Relaxed crystal structures

UOs3B2 (P6/mmm), relaxed in PBE:
{"group": "P6/mmm", "cell": {"a": 5.56, "c": 2.974}, "sites": [["U", "1a", 0, 0, 0], ["Os", "3g", 0.5, 0, 0.5], ["B", "2c", "1/3", "2/3", 0]]}

UIr3B2 (P6/mmm), relaxed in PBE:
{"group": "P6/mmm", "cell": {"a": 5.459, "c": 3.155}, "sites": [["U", "1a", 0, 0, 0], ["Ir", "3g", 0.5, 0, 0.5], ["B", "2c", "1/3", "2/3", 0]]}

URu3B2 (P6/mmm), relaxed in PBE:
{"group": "P6/mmm", "cell": {"a": 5.499, "c": 2.973}, "sites": [["U", "1a", 0, 0, 0], ["Ru", "3g", 0.5, 0, 0.5], ["B", "2c", "1/3", "2/3", 0]]}

URh3B2 (P6/mmm), relaxed in PBE:
{"group": "P6/mmm", "cell": {"a": 5.443, "c": 3.093}, "sites": [["U", "1a", 0, 0, 0], ["Rh", "3g", 0.5, 0, 0.5], ["B", "2c", "1/3", "2/3", 0]]}

URu3Si2 (P6/mmm), relaxed in PBE:
{"group": "P6/mmm", "cell": {"a": 5.546, "c": 3.607}, "sites": [["U", "1a", 0, 0, 0], ["Ru", "3g", 0.5, 0, 0.5], ["Si", "2c", "1/3", "2/3", 0]]}

UPt3B2 (P6/mmm), relaxed in PBE:
{"group": "P6/mmm", "cell": {"a": 5.638, "c": 3.146}, "sites": [["U", "1a", 0, 0, 0], ["Pt", "3g", 0.5, 0, 0.5], ["B", "2c", "1/3", "2/3", 0]]}

UPt3Be2 (P6/mmm), relaxed in PBE:
{"group": "P6/mmm", "cell": {"a": 5.504, "c": 3.467}, "sites": [["U", "1a", 0, 0, 0], ["Pt", "3g", 0.5, 0, 0.5], ["Be", "2c", "1/3", "2/3", 0]]}

UPd3Be2 (P6/mmm), relaxed in PBE:
{"group": "P6/mmm", "cell": {"a": 5.572, "c": 3.343}, "sites": [["U", "1a", 0, 0, 0], ["Pd", "3g", 0.5, 0, 0.5], ["Be", "2c", "1/3", "2/3", 0]]}

ThPd2Al3 (P6/mmm), no spin, relaxed in PBE:
{"group": "P6/mmm", "cell": {"a": 5.47, "c": 4.253}, "sites": [["Th", "1a", 0, 0, 0], ["Al", "3g", 0.5, 0, 0.5], ["Pd", "2c", "1/3", "2/3", 0]]}

URh3Be2 (P6/mmm), relaxed in PBE:
{"group": "P6/mmm", "cell": {"a": 5.439, "c": 3.297}, "sites": [["U", "1a", 0, 0, 0], ["Rh", "3g", 0.5, 0, 0.5], ["Be", "2c", "1/3", "2/3", 0]]}
